Relaxed structures: Fm-3m BaF2(110) on I-42d CuGaTe2(110)

2 cells of BaF2(110) on 1 of CuGaTe2(110), with [1-12] along [1-11]; the film is strained by −2.5% and −2.8% in the plane and +2.5% along its normal. The learned potential PET-MAD placed the film on the substrate, for up to three pairs of terminations. DFT then relaxed up to 6 Å on each side of the interface, with the rest of the substrate held and the rest of the film rigid, and the same atoms of each slab alone.

The interface (18 Ba, 11 Cu, 36 F, 11 Ga and 22 Te atoms), relaxed in r2SCAN+rVV10:
98
Lattice="7.338 0 0 -2.427 6.925 0 0 0 56" pbc="T T F"
Te 2.336 6.11 6.926
Te -0.088 2.702 7.209
Ga 6.858 0.208 7.871
Cu 2.103 3.822 7.9
Cu 1.431 6.836 9.221
Te 3.663 2.519 9.373
Ga 6.097 3.525 9.407
Te -1.1 6.148 9.465
Cu 0 0.014 11.515
Ga 2.457 3.441 11.52
Te 2.49 6.083 11.456
Te -0.034 2.576 11.57
Ga 3.669 0 13.643
Cu -1.214 3.462 13.643
Te -1.235 6.019 13.595
Te 3.704 2.637 13.692
Te 0.035 2.637 15.717
Ga 0 0 15.766
Cu 2.455 3.462 15.766
Te 2.434 6.019 15.815
Te 3.648 2.557 17.839
Cu 3.669 0 17.888
Ga -1.214 3.462 17.888
Te -1.178 6.099 17.937
Cu 0 0 20.01
Ga 2.455 3.462 20.01
Te 2.491 6.099 19.962
Te -0.021 2.557 20.059
Ga 3.669 0 22.133
Cu -1.214 3.462 22.133
Te -1.235 6.019 22.084
Te 3.704 2.637 22.182
Te 0.013 2.623 24.203
Cu 2.436 3.463 24.243
Te 2.444 6.026 24.317
Ga -2.41 6.91 24.256
Te 3.584 2.533 26.326
Ga 6.056 3.429 26.346
Te -1.083 6.061 26.384
Cu 1.381 6.9 26.481
Cu 6.994 0.104 27.915
Ga 2.235 3.62 28.307
Te -0.152 2.548 28.544
Te 2.4 6.133 28.705
F 2.953 2.93 29.922
Ba 2.614 0.54 31.175
Ba 5.108 4.159 31.152
F 0.191 4.915 31.323
F -2.223 6.701 31.314
F 4.798 1.712 31.598
F 1.467 1.557 33.34
F 3.812 4.887 33.327
Ba 6.262 0.66 33.383
F -1.098 3.31 33.459
Ba 1.333 4.137 33.487
F 1.333 6.707 33.461
F -2.321 6.738 35.642
Ba 2.581 0.669 35.654
F 5.06 1.503 35.666
F 2.548 3.282 35.682
Ba 5.022 4.119 35.651
F 0.171 4.968 35.673
Ba 6.242 0.662 37.899
F 1.382 1.508 37.899
F -1.118 3.279 37.899
Ba 1.359 4.124 37.899
F 3.837 4.971 37.899
F 1.337 6.742 37.899
Ba 2.573 0.662 40.129
F 5.051 1.508 40.129
F 2.551 3.279 40.128
Ba 5.028 4.124 40.129
F 0.168 4.971 40.129
F -2.332 6.742 40.128
Ba 6.242 0.662 42.359
F 1.382 1.508 42.358
F -1.118 3.279 42.358
Ba 1.359 4.124 42.359
F 3.837 4.971 42.358
F 1.337 6.742 42.358
Ba 2.572 0.66 44.581
F 5.057 1.503 44.607
F 2.55 3.282 44.606
Ba 5.028 4.123 44.581
F 0.174 4.966 44.607
F -2.333 6.745 44.606
F 1.393 1.499 46.825
F -1.125 3.286 46.823
F 3.849 4.961 46.825
F 1.33 6.748 46.823
Ba 6.242 0.66 46.887
Ba 1.359 4.122 46.887
Ba 2.575 0.659 48.946
Ba 5.03 4.122 48.946
F 4.981 1.556 49.025
F 2.63 3.223 49.022
F 0.099 5.019 49.025
F -2.252 6.686 49.022

The strained slab of Fm-3m BaF2(110) alone (18 Ba and 36 F atoms), relaxed in r2SCAN+rVV10:
54
Lattice="7.338 0 0 -2.427 6.925 0 0 0 32" pbc="T T F"
F 4.995 1.539 7.112
F 2.628 3.216 7.111
F 0.112 5.001 7.112
F -2.255 6.679 7.113
Ba 2.583 0.647 7.175
Ba 5.038 4.109 7.175
Ba 6.251 0.646 9.246
Ba 1.368 4.109 9.245
F 1.404 1.484 9.304
F -1.121 3.273 9.305
F 3.858 4.946 9.304
F 1.335 6.736 9.305
F 5.065 1.489 11.527
F 2.556 3.268 11.527
F 0.182 4.951 11.526
F -2.326 6.731 11.527
Ba 2.582 0.647 11.55
Ba 5.037 4.109 11.55
Ba 6.251 0.647 13.772
F 1.391 1.494 13.772
F -1.109 3.265 13.771
Ba 1.369 4.11 13.772
F 3.847 4.956 13.772
F 1.347 6.728 13.771
Ba 2.582 0.647 16.002
F 5.06 1.494 16.002
F 2.56 3.265 16.001
Ba 5.037 4.11 16.002
F 0.178 4.956 16.002
F -2.322 6.728 16.001
Ba 6.251 0.647 18.231
F 1.391 1.494 18.231
F -1.109 3.265 18.231
Ba 1.369 4.11 18.231
F 3.847 4.956 18.231
F 1.347 6.728 18.231
Ba 2.582 0.646 20.454
F 5.066 1.489 20.48
F 2.559 3.268 20.479
Ba 5.037 4.108 20.454
F 0.184 4.952 20.48
F -2.324 6.73 20.479
F 1.403 1.484 22.697
F -1.116 3.272 22.695
F 3.858 4.947 22.697
F 1.34 6.734 22.695
Ba 6.251 0.645 22.759
Ba 1.369 4.108 22.759
Ba 2.584 0.645 24.819
Ba 5.04 4.107 24.819
F 4.991 1.542 24.897
F 2.64 3.209 24.895
F 0.108 5.004 24.897
F -2.243 6.671 24.895
